Relaxed structures from a DFT study of gaseous HfCl2; name: hafnium dichloride

They can include metastable forms and fragments. An ion may have rearranged or come apart. Learned potentials proposed many of the starting structures.

The neutral form of HfCl2 (2 Cl and 1 Hf atoms, singlet), relaxed in ωB97X-D3(BJ):
3
pbc="F F F"
Hf -0.068 -0.101 0.139
Cl 2.17 -0.239 0.755
Cl -2.103 0.34 -0.895

The cation of HfCl2 (2 Cl and 1 Hf atoms, charge +1, doublet), relaxed in ωB97X-D3(BJ):
3
pbc="F F F"
Hf 0.026 -0.768 -0.345
Cl 1.687 0.138 0.852
Cl -1.713 0.63 -0.507

The anion of HfCl2 (2 Cl and 1 Hf atoms, charge -1, doublet), relaxed in ωB97X-D3(BJ):
3
pbc="F F F"
Hf 0 0 0
Cl 2.24 -0.251 0.859
Cl -2.24 0.251 -0.859
